Relaxed structures from a DFT study of B(OiPr)3 adsorbed on hydroxylated α-Al2O3(0001), with 15.3 bridging OH per nm²

They can include metastable forms and reference structures, such as a clean host or a free molecule. Learned potentials proposed many of the starting structures, and made any amorphous part.

The free adsorbate (BC9H21O3), relaxed in r2SCAN+rVV10:
34
BC9H21O3
B 0.004 -0.175 -0.248
C -1.039 2.791 -0.575
C -1.172 1.576 -1.474
C -2.463 1.575 -2.264
O -1.17 0.385 -0.668
H -1.872 2.828 0.13
H -1.047 3.708 -1.167
H -0.104 2.752 -0.015
H -0.316 1.533 -2.155
H -2.515 2.452 -2.911
H -2.534 0.681 -2.885
H -3.319 1.592 -1.586
C 2.76 0.342 1.21
C 2.441 -0.186 -0.176
C 3.493 0.19 -1.198
O 1.196 0.375 -0.626
H 1.977 0.061 1.915
H 3.707 -0.066 1.568
H 2.84 1.431 1.186
H 2.335 -1.275 -0.134
H 4.463 -0.223 -0.918
H 3.226 -0.19 -2.184
H 3.584 1.276 -1.26
C -0.998 -3.343 1.225
C -1.26 -1.875 0.96
C -1.762 -1.142 2.19
O -0.015 -1.295 0.534
H -0.254 -3.455 2.015
H -1.915 -3.843 1.538
H -0.623 -3.835 0.327
H -1.988 -1.765 0.15
H -1.03 -1.219 2.996
H -1.929 -0.088 1.964
H -2.704 -1.572 2.535

A slab (Al49BC9H42O87), relaxed in r2SCAN+rVV10 with the first 35 atoms held:
188
Lattice="12.5758 0 0 -6.2879 10.891 0 0 0 31" pbc="T T F"
Al 0.001 0 5
Al 8.085 1.556 5
Al 3.594 3.112 5
Al -0.897 4.668 5
Al 7.187 6.224 5
Al 2.696 7.78 5
Al -1.796 9.335 5
O 11.002 0.59 5.137
O 1.299 1.069 5.137
O 3.871 1.453 5.137
O 6.511 2.146 5.137
O 9.383 2.625 5.137
O -0.621 3.009 5.137
O 2.019 3.702 5.137
O 4.892 4.181 5.137
O 7.464 4.565 5.137
O -2.472 5.258 5.137
O 0.401 5.737 5.137
O 2.972 6.121 5.137
O 5.612 6.814 5.137
O -4.091 7.293 5.137
O -1.519 7.677 5.137
O 1.121 8.369 5.137
O 3.994 8.848 5.137
O 6.565 9.233 5.137
O -3.37 9.925 5.137
O -0.498 10.404 5.137
O 2.074 10.789 5.137
Al 5.391 1.038 6.002
Al 0.899 2.594 6.002
Al 8.984 4.149 6.002
Al 4.492 5.705 6.002
Al 0.001 7.261 6.002
Al -4.49 8.817 6.002
Al 3.594 10.373 6.002
Al 2.696 0.519 6.282
Al 10.78 2.075 6.28
Al 6.289 3.631 6.281
Al 1.797 5.187 6.28
Al -2.694 6.743 6.281
Al 5.391 8.299 6.28
Al 0.898 9.854 6.281
O 4.275 0.065 7.283
O 6.788 0.559 7.279
O 9.597 0.933 7.279
O -0.216 1.622 7.28
O 2.298 2.116 7.28
O 5.106 2.489 7.28
O 7.868 3.177 7.281
O 10.382 3.671 7.278
O 0.615 4.045 7.278
O 3.377 4.732 7.282
O 5.891 5.226 7.279
O 8.699 5.6 7.279
O -1.115 6.288 7.279
O 1.399 6.782 7.276
O 4.208 7.156 7.278
O 6.969 7.845 7.28
O -3.093 8.339 7.278
O -0.284 8.713 7.279
O 2.479 9.401 7.279
O 4.993 9.895 7.277
O -4.774 10.269 7.279
Al 0.002 -0.001 8.149
Al -0.897 4.668 8.149
Al 2.695 7.778 8.146
Al 8.085 1.555 8.153
Al 3.596 3.11 8.153
Al 7.188 6.223 8.15
Al -1.796 9.332 8.157
Al 5.387 1.036 8.614
Al 0.897 2.595 8.611
Al 8.979 4.15 8.611
Al 4.489 5.705 8.611
Al -0.003 7.264 8.611
Al -4.491 8.818 8.611
Al 3.589 10.374 8.609
O 8.358 0.123 9.461
O 11.185 0.478 9.466
O 1.113 0.966 9.465
O 3.869 1.678 9.466
O 6.693 2.035 9.471
O 9.194 2.519 9.464
O -0.62 3.234 9.463
O 2.199 3.591 9.474
O 4.704 4.077 9.468
O 7.464 4.788 9.469
O -2.292 5.146 9.469
O 0.214 5.633 9.464
O 2.97 6.344 9.464
O 5.795 6.7 9.467
O 8.297 7.187 9.464
O -1.523 7.898 9.459
O 1.308 8.257 9.461
O 3.811 8.743 9.46
O 6.564 9.457 9.463
O -3.186 9.812 9.472
O -0.687 10.296 9.472
Al 2.698 0.516 10.386
Al 10.778 2.074 10.379
Al 6.288 3.629 10.39
Al 1.795 5.188 10.391
Al -2.695 6.743 10.389
Al 5.391 8.298 10.383
Al 0.897 9.854 10.388
Al 12.553 0.023 10.718
Al 8.061 1.576 10.726
Al 3.568 3.135 10.726
Al -0.922 4.686 10.716
Al 7.165 6.242 10.72
Al 2.677 7.801 10.71
Al -1.814 9.348 10.737
O 6.929 0.447 11.602
O 9.606 1.095 11.564
O -0.423 1.544 11.626
O 2.445 1.999 11.612
O 5.109 2.66 11.574
O 7.663 3.098 11.634
O 10.524 3.551 11.595
O 0.613 4.23 11.589
O 3.17 4.659 11.63
O 6.041 5.114 11.614
H 3.925 5.271 11.648
O 8.7 5.782 11.594
O -1.316 6.208 11.62
O 1.553 6.678 11.615
H -0.563 6.824 11.621
O 4.215 7.328 11.568
O 6.768 7.771 11.621
O -2.937 8.214 11.608
H 7.52 8.388 11.61
O -0.265 8.877 11.56
O 2.283 9.333 11.601
O 5.143 9.78 11.61
H 3.03 9.955 11.619
O -4.771 10.439 11.567
O -2.221 10.875 11.635
H 4.828 0.59 11.655
H 0.331 2.158 11.652
H 8.416 3.712 11.659
H 7.27 0.152 12.45
H 2.847 1.715 12.437
H -1.653 3.248 12.414
H 6.449 4.829 12.435
H 1.966 6.379 12.43
H 5.546 9.492 12.433
H 9.782 1.343 12.471
H 5.273 2.932 12.476
H 0.724 4.578 12.475
H 8.828 6.139 12.475
H 4.377 7.594 12.473
H -2.579 7.917 12.453
H -0.045 8.933 12.492
H -4.619 10.721 12.468
H -4.337 8.805 13.623
H 2.447 8.721 13.689
H -2.347 4.92 13.799
H -0.413 3.303 13.961
H -2.013 9.639 14.037
O -2.194 7.614 14.454
H 1.64 6.509 14.572
B -0.93 7.096 14.608
C -4.017 9.122 14.614
H 10.688 2.636 14.687
C -1.797 4.792 14.738
O 0.15 7.94 14.655
C -1.137 3.426 14.769
O -0.729 5.755 14.755
C 2.467 8.49 14.756
C -2.515 8.995 14.769
H -4.321 10.16 14.773
H 3.462 8.135 15.034
C 1.43 7.445 15.104
H 2.269 9.41 15.313
H -4.524 8.504 15.36
H -0.605 3.29 15.714
H 9.083 4.196 15.917
C -2.727 4.974 15.926
H -3.219 5.944 15.897
C -2.079 9.352 16.178
H -0.998 9.305 16.289
H -2.407 10.365 16.416
C 1.381 7.165 16.596
H 0.62 6.422 16.831
H -2.163 4.888 16.858
H 2.347 6.788 16.938
H -2.542 8.669 16.895
H 1.162 8.086 17.141

A slab (Al49BC9H42O87), relaxed in r2SCAN+rVV10 with the first 35 atoms held:
188
Lattice="12.5758 0 0 -6.2879 10.891 0 0 0 31" pbc="T T F"
Al 0.001 0 5
Al 8.085 1.556 5
Al 3.594 3.112 5
Al -0.897 4.668 5
Al 7.187 6.224 5
Al 2.696 7.78 5
Al -1.796 9.335 5
O 11.002 0.59 5.137
O 1.299 1.069 5.137
O 3.871 1.453 5.137
O 6.511 2.146 5.137
O 9.383 2.625 5.137
O -0.621 3.009 5.137
O 2.019 3.702 5.137
O 4.892 4.181 5.137
O 7.464 4.565 5.137
O -2.472 5.258 5.137
O 0.401 5.737 5.137
O 2.972 6.121 5.137
O 5.612 6.814 5.137
O -4.091 7.293 5.137
O -1.519 7.677 5.137
O 1.121 8.369 5.137
O 3.994 8.848 5.137
O 6.565 9.233 5.137
O -3.37 9.925 5.137
O -0.498 10.404 5.137
O 2.074 10.789 5.137
Al 5.391 1.038 6.002
Al 0.899 2.594 6.002
Al 8.984 4.149 6.002
Al 4.492 5.705 6.002
Al 0.001 7.261 6.002
Al -4.49 8.817 6.002
Al 3.594 10.373 6.002
Al 2.696 0.52 6.279
Al 10.779 2.075 6.28
Al 6.289 3.632 6.282
Al 1.798 5.187 6.28
Al -2.695 6.741 6.282
Al 5.391 8.297 6.283
Al 0.901 9.854 6.28
O 4.278 0.062 7.277
O 6.787 0.555 7.28
O 9.596 0.932 7.279
O -0.221 1.622 7.276
O 2.296 2.115 7.275
O 5.105 2.486 7.278
O 7.87 3.177 7.279
O 10.381 3.671 7.277
O 0.613 4.045 7.278
O 3.377 4.732 7.278
O 5.892 5.226 7.279
O 8.7 5.602 7.28
O -1.113 6.289 7.279
O 1.4 6.781 7.278
O 4.21 7.154 7.279
O 6.973 7.845 7.28
O -3.092 8.345 7.285
O -0.279 8.715 7.281
O 2.479 9.398 7.28
O 4.99 9.894 7.276
O -4.77 10.27 7.287
Al 3.593 3.11 8.148
Al -1.788 9.337 8.142
Al 8.086 1.555 8.152
Al -0.901 4.668 8.153
Al 7.189 6.223 8.156
Al 2.7 7.775 8.154
Al 6.279 10.889 8.151
Al 5.395 1.041 8.61
Al 0.887 2.607 8.601
Al 8.979 4.147 8.614
Al 4.494 5.699 8.615
Al 0.006 7.255 8.611
Al -4.491 8.821 8.617
Al 3.587 10.371 8.615
O 1.085 0.973 9.443
O -1.524 7.893 9.445
O 8.357 0.115 9.466
O 11.181 0.471 9.474
O 3.863 1.643 9.455
O 6.704 2.038 9.455
O 9.201 2.517 9.465
O -0.625 3.233 9.463
O 2.207 3.581 9.462
O 4.706 4.063 9.461
O 7.466 4.789 9.468
O -2.286 5.143 9.466
O 0.219 5.628 9.466
O 2.976 6.339 9.464
O 5.8 6.699 9.47
O 8.302 7.191 9.468
O 1.31 8.252 9.466
O 3.81 8.741 9.467
O 6.56 9.454 9.455
O -3.16 9.838 9.494
O -0.696 10.308 9.492
Al 2.629 0.544 10.323
Al 10.781 2.07 10.391
Al 6.295 3.629 10.407
Al 1.806 5.178 10.39
Al -2.693 6.73 10.388
Al 5.393 8.294 10.386
Al 0.908 9.838 10.403
Al 12.556 0.013 10.738
Al 8.064 1.573 10.718
Al 3.586 3.12 10.719
Al -0.914 4.686 10.725
Al 7.169 6.24 10.733
Al 2.678 7.796 10.728
Al -1.786 9.305 10.703
O 5.13 2.676 11.521
O -0.256 8.849 11.548
O -4.735 10.453 11.508
O 6.901 0.452 11.573
O 9.599 1.092 11.57
O -0.423 1.54 11.627
O 2.49 1.955 11.57
O 7.673 3.091 11.631
O -2.042 3.554 11.61
O 0.626 4.2 11.57
O 3.17 4.638 11.627
O 6.037 5.12 11.606
O 8.714 5.769 11.569
O -1.319 6.208 11.624
O 1.559 6.657 11.611
O 4.222 7.324 11.57
O 6.777 7.774 11.627
O -2.943 8.232 11.577
H 7.532 8.388 11.608
O 2.281 9.323 11.629
O 5.154 9.772 11.623
H 5.048 0.497 11.67
H 0.331 2.152 11.658
H 8.43 3.699 11.656
H 3.936 5.236 11.661
H -0.578 6.838 11.661
H 3.029 9.944 11.65
O -2.037 10.832 11.87
H 2.853 1.727 12.435
H -1.653 3.267 12.44
H 6.361 4.793 12.448
H 1.95 6.376 12.441
H -2.625 7.992 12.45
H 5.558 9.48 12.444
H -4.454 10.444 12.441
H 7.174 0.188 12.455
H 9.752 1.344 12.481
H 5.212 2.506 12.463
H 0.788 4.465 12.475
H 8.904 5.992 12.48
H 4.384 7.587 12.476
H -0.235 9.14 12.474
B -2.11 10.835 13.441
O 4.3 1.361 13.788
O -3.409 10.295 13.786
H 2.593 3.425 13.938
H -4.282 7.755 13.93
O -0.996 10.014 13.893
H 1.683 1.932 14.234
H 1.665 10.472 14.15
H 7.054 1.123 14.283
H -2.542 7.765 14.359
C 2.414 2.622 14.66
C -3.547 8.037 14.691
H 6.804 9.676 14.728
C 7.289 0.181 14.783
H 4.955 3.669 14.846
C 3.725 1.913 14.974
H 0.635 8.339 15.045
C -3.641 9.532 14.963
C -0.268 10.286 15.086
C -5.018 9.903 15.487
C 4.733 2.881 15.572
H 1.991 3.056 15.57
H -3.759 7.471 15.602
H 1.213 0.077 15.713
H 7.83 0.409 15.704
H 3.524 1.109 15.694
C 0.06 8.955 15.742
H -2.887 9.793 15.719
H 5.666 2.375 15.823
H -0.89 10.879 15.768
H -0.85 8.414 16.005
H -5.259 9.337 16.389
H 4.336 3.35 16.474
H 0.653 9.1 16.646

A slab (Al49BC9H42O87), relaxed in r2SCAN+rVV10 with the first 35 atoms held:
188
Lattice="12.5758 0 0 -6.2879 10.891 0 0 0 31" pbc="T T F"
Al 0.001 0 5
Al 8.085 1.556 5
Al 3.594 3.112 5
Al -0.897 4.668 5
Al 7.187 6.224 5
Al 2.696 7.78 5
Al -1.796 9.335 5
O 11.002 0.59 5.137
O 1.299 1.069 5.137
O 3.871 1.453 5.137
O 6.511 2.146 5.137
O 9.383 2.625 5.137
O -0.621 3.009 5.137
O 2.019 3.702 5.137
O 4.892 4.181 5.137
O 7.464 4.565 5.137
O -2.472 5.258 5.137
O 0.401 5.737 5.137
O 2.972 6.121 5.137
O 5.612 6.814 5.137
O -4.091 7.293 5.137
O -1.519 7.677 5.137
O 1.121 8.369 5.137
O 3.994 8.848 5.137
O 6.565 9.233 5.137
O -3.37 9.925 5.137
O -0.498 10.404 5.137
O 2.074 10.789 5.137
Al 5.391 1.038 6.002
Al 0.899 2.594 6.002
Al 8.984 4.149 6.002
Al 4.492 5.705 6.002
Al 0.001 7.261 6.002
Al -4.49 8.817 6.002
Al 3.594 10.373 6.002
Al 2.696 0.519 6.28
Al 10.78 2.075 6.281
Al 6.289 3.631 6.28
Al 1.797 5.187 6.281
Al -2.694 6.743 6.28
Al 5.39 8.299 6.281
Al 0.899 9.854 6.281
O 4.275 0.066 7.28
O 6.789 0.56 7.28
O 9.598 0.933 7.28
O -0.217 1.621 7.281
O 2.297 2.115 7.278
O 5.107 2.489 7.278
O 7.868 3.176 7.282
O 10.382 3.67 7.279
O 0.614 4.044 7.279
O 3.377 4.732 7.279
O 5.89 5.226 7.276
O 8.699 5.6 7.278
O -1.115 6.289 7.28
O 1.398 6.783 7.278
O 4.208 7.157 7.279
O 6.97 7.845 7.279
O -3.092 8.339 7.277
O -0.283 8.713 7.279
O 2.479 9.4 7.283
O 4.991 9.894 7.28
O -4.775 10.268 7.279
Al 3.595 3.111 8.149
Al 7.186 6.222 8.146
Al -1.795 9.334 8.149
Al 8.087 1.554 8.153
Al -0.897 4.668 8.15
Al 2.696 7.777 8.156
Al -6.288 10.89 8.153
Al 5.388 1.039 8.611
Al 0.895 2.594 8.611
Al 8.98 4.149 8.611
Al 4.488 5.708 8.611
Al 0 7.262 8.611
Al -4.496 8.818 8.609
Al 3.591 10.371 8.614
O 8.36 0.121 9.466
O 11.184 0.479 9.471
O 1.11 0.963 9.464
O 3.871 1.678 9.462
O 6.691 2.035 9.474
O 9.195 2.521 9.469
O -0.621 3.232 9.469
O 2.199 3.59 9.469
O 4.705 4.077 9.465
O 7.461 4.788 9.464
O -2.29 5.144 9.467
O 0.212 5.631 9.463
O 2.968 6.342 9.459
O 5.799 6.701 9.462
O 8.302 7.187 9.46
O -1.52 7.901 9.462
O 1.305 8.257 9.471
O 3.805 8.74 9.472
O 6.561 9.457 9.462
O -3.187 9.813 9.466
O -0.684 10.3 9.465
Al 2.694 0.518 10.379
Al 10.779 2.073 10.391
Al 6.286 3.631 10.391
Al 1.796 5.187 10.389
Al -2.693 6.742 10.382
Al 5.388 8.298 10.39
Al 0.901 9.851 10.386
Al 12.553 0.019 10.727
Al 8.06 1.578 10.726
Al 3.569 3.13 10.717
Al -0.919 4.686 10.72
Al 7.168 6.244 10.711
Al 2.677 7.792 10.736
Al -1.819 9.358 10.719
O 6.936 0.443 11.612
O 9.601 1.104 11.574
O -0.422 1.542 11.634
O 2.438 1.995 11.594
O 5.104 2.673 11.589
O 7.661 3.102 11.631
O -2.044 3.557 11.614
H 8.416 3.714 11.648
O 0.615 4.227 11.594
O 3.175 4.653 11.621
O 6.045 5.121 11.617
H 3.927 5.269 11.624
O 8.706 5.771 11.568
O -1.317 6.216 11.619
O 1.552 6.66 11.604
H -0.565 6.832 11.604
O 4.225 7.321 11.561
O 6.774 7.775 11.604
O -2.941 8.224 11.61
H 7.521 8.398 11.623
O -0.279 8.882 11.566
O 2.27 9.318 11.636
O 5.133 9.782 11.604
O -4.766 10.43 11.564
O -2.22 10.88 11.626
H 4.822 0.602 11.652
H 0.332 2.156 11.658
H 3.031 9.924 11.656
H 7.336 0.159 12.437
H 2.835 1.692 12.413
H -1.636 3.272 12.435
H 6.46 4.82 12.429
H -2.538 7.936 12.433
H 5.475 9.487 12.45
H 9.764 1.375 12.476
H 5.215 3.016 12.477
H 0.746 4.582 12.476
H 8.868 6.038 12.473
H 1.899 6.362 12.454
H 4.436 7.376 12.495
H -0.123 9.155 12.469
H -4.59 10.678 12.471
H 0.08 7.194 13.618
H 6.877 7.122 13.696
H 2.086 3.32 13.801
H 4.029 1.713 13.972
H 2.402 8.044 14.037
O 2.231 6.014 14.439
H 6.064 4.914 14.586
B 3.495 5.499 14.605
C 0.4 7.513 14.609
H 2.551 1.038 14.683
C 2.634 3.194 14.741
O 4.573 6.346 14.655
C 3.297 1.83 14.774
O 3.699 4.16 14.762
C 6.889 6.896 14.764
C 1.903 7.392 14.763
H 0.092 8.55 14.767
H 7.883 6.544 15.05
C 5.851 5.853 15.113
H 6.688 7.819 15.315
H -0.104 6.893 15.354
H 3.822 1.693 15.723
H 0.934 2.594 15.913
C 1.7 3.373 15.926
H 1.206 4.343 15.897
C 2.335 7.742 16.175
H 3.416 7.702 16.287
H 2.001 8.753 16.419
C 5.795 5.581 16.606
H 5.034 4.838 16.842
H 2.26 3.287 16.86
H 1.876 7.052 16.888
H 6.76 5.207 16.954
H 5.573 6.504 17.145

A slab (Al49BC9H42O87), relaxed in r2SCAN+rVV10 with the first 35 atoms held:
188
Lattice="12.5758 0 0 -6.2879 10.891 0 0 0 31" pbc="T T F"
Al 0.001 0 5
Al 8.085 1.556 5
Al 3.594 3.112 5
Al -0.897 4.668 5
Al 7.187 6.224 5
Al 2.696 7.78 5
Al -1.796 9.335 5
O 11.002 0.59 5.137
O 1.299 1.069 5.137
O 3.871 1.453 5.137
O 6.511 2.146 5.137
O 9.383 2.625 5.137
O -0.621 3.009 5.137
O 2.019 3.702 5.137
O 4.892 4.181 5.137
O 7.464 4.565 5.137
O -2.472 5.258 5.137
O 0.401 5.737 5.137
O 2.972 6.121 5.137
O 5.612 6.814 5.137
O -4.091 7.293 5.137
O -1.519 7.677 5.137
O 1.121 8.369 5.137
O 3.994 8.848 5.137
O 6.565 9.233 5.137
O -3.37 9.925 5.137
O -0.498 10.404 5.137
O 2.074 10.789 5.137
Al 5.391 1.038 6.002
Al 0.899 2.594 6.002
Al 8.984 4.149 6.002
Al 4.492 5.705 6.002
Al 0.001 7.261 6.002
Al -4.49 8.817 6.002
Al 3.594 10.373 6.002
Al 2.696 0.52 6.279
Al 10.779 2.075 6.279
Al 6.289 3.631 6.283
Al 1.799 5.187 6.28
Al -2.695 6.741 6.282
Al 5.39 8.297 6.282
Al 0.901 9.854 6.28
O 4.277 0.062 7.279
O 6.787 0.556 7.281
O 9.596 0.932 7.279
O -0.222 1.623 7.273
O 2.297 2.115 7.276
O 5.104 2.485 7.281
O 7.869 3.178 7.279
O 10.381 3.672 7.277
O 0.613 4.046 7.278
O 3.377 4.731 7.28
O 5.892 5.224 7.28
O 8.7 5.603 7.281
O -1.113 6.29 7.279
O 1.4 6.781 7.277
O 4.211 7.154 7.277
O 6.974 7.844 7.281
O -3.092 8.345 7.284
O -0.279 8.715 7.281
O 2.479 9.399 7.28
O 4.991 9.894 7.275
O -4.77 10.269 7.286
Al -1.787 9.336 8.141
Al 6.279 10.89 8.147
Al 8.086 1.556 8.152
Al 3.592 3.112 8.156
Al -0.902 4.668 8.152
Al 7.189 6.222 8.157
Al 2.701 7.774 8.151
Al 5.394 1.043 8.612
Al 0.887 2.608 8.599
Al 8.979 4.149 8.615
Al 4.495 5.697 8.616
Al 0.005 7.256 8.61
Al -4.491 8.818 8.615
Al 3.586 10.371 8.614
O 1.083 0.972 9.434
O -1.528 7.892 9.444
O 8.357 0.117 9.467
O 11.181 0.471 9.472
O 3.861 1.641 9.463
O 6.704 2.038 9.46
O 9.202 2.517 9.464
O -0.624 3.232 9.463
O 2.207 3.577 9.465
O 4.705 4.061 9.466
O 7.468 4.791 9.47
O -2.287 5.144 9.47
O 0.219 5.628 9.465
O 2.976 6.34 9.46
O 5.802 6.7 9.466
O 8.307 7.194 9.473
O 1.311 8.252 9.462
O 3.812 8.74 9.463
O 6.562 9.456 9.454
O -3.161 9.834 9.495
O -0.695 10.309 9.491
Al 2.626 0.541 10.31
Al 10.781 2.068 10.389
Al 6.294 3.632 10.415
Al 1.807 5.177 10.384
Al -2.69 6.731 10.399
Al 5.394 8.294 10.383
Al 0.913 9.838 10.402
Al 12.558 0.012 10.732
Al 8.066 1.578 10.718
Al 3.589 3.116 10.739
Al -0.913 4.684 10.724
Al 7.172 6.244 10.733
Al 2.679 7.795 10.724
Al -1.788 9.304 10.7
O 5.129 2.719 11.545
O -0.248 8.845 11.527
O -4.729 10.445 11.507
H 5.092 0.461 11.65
O 6.904 0.455 11.583
O 9.6 1.092 11.569
O -0.419 1.538 11.624
O 2.474 1.95 11.563
H 0.326 2.162 11.642
O 7.677 3.094 11.63
O -2.041 3.551 11.609
O 0.627 4.2 11.571
O 3.165 4.648 11.616
O 6.036 5.132 11.6
H 3.936 5.241 11.645
O 8.714 5.777 11.579
O -1.311 6.206 11.624
O 1.559 6.659 11.612
O 4.222 7.326 11.567
O 6.776 7.779 11.617
O -2.923 8.234 11.613
H 7.527 8.398 11.609
O 2.287 9.325 11.619
O 5.154 9.776 11.62
H 3.036 9.943 11.645
H 8.432 3.705 11.661
H -0.564 6.83 11.652
O -2.016 10.836 11.862
H 5.272 2.311 12.411
H -1.657 3.271 12.442
H 1.966 6.367 12.431
H 5.553 9.483 12.443
H -4.448 10.578 12.432
H 7.185 0.2 12.466
H 9.754 1.347 12.479
H 2.644 1.697 12.474
H 0.788 4.484 12.471
H 6.324 4.796 12.451
H 8.874 6.042 12.484
H 4.386 7.582 12.474
H -2.535 8.004 12.463
H -0.284 9.086 12.465
B -2.055 10.845 13.433
O 4.862 1.217 13.801
H 3.782 3.677 13.841
O -3.465 10.794 13.788
H 7.56 8.591 13.889
O -1.299 9.678 13.867
H 1.377 9.474 13.988
H 2.498 2.545 14.286
H 7.225 0.26 14.405
H -3.38 8.133 14.385
C 3.425 3.007 14.627
H 0.377 0.049 14.658
C -4.274 8.678 14.687
H 6.198 3.225 14.756
C 0.925 10.116 14.751
H -0.161 7.563 14.863
C 4.476 1.957 14.959
C -3.939 10.135 14.964
C -0.502 9.675 15.051
C 1.131 0.012 15.45
C 5.73 2.604 15.524
H 3.194 3.602 15.515
H -4.676 8.205 15.587
C -0.534 8.265 15.614
H 1.396 1.038 15.71
H 4.06 1.271 15.709
H 1.542 10.06 15.651
H -3.159 10.172 15.736
H 6.455 1.852 15.838
H -0.933 10.367 15.787
H -1.552 7.973 15.876
H -5.596 10.423 16.326
H 5.49 3.235 16.382
H 0.09 8.185 16.505
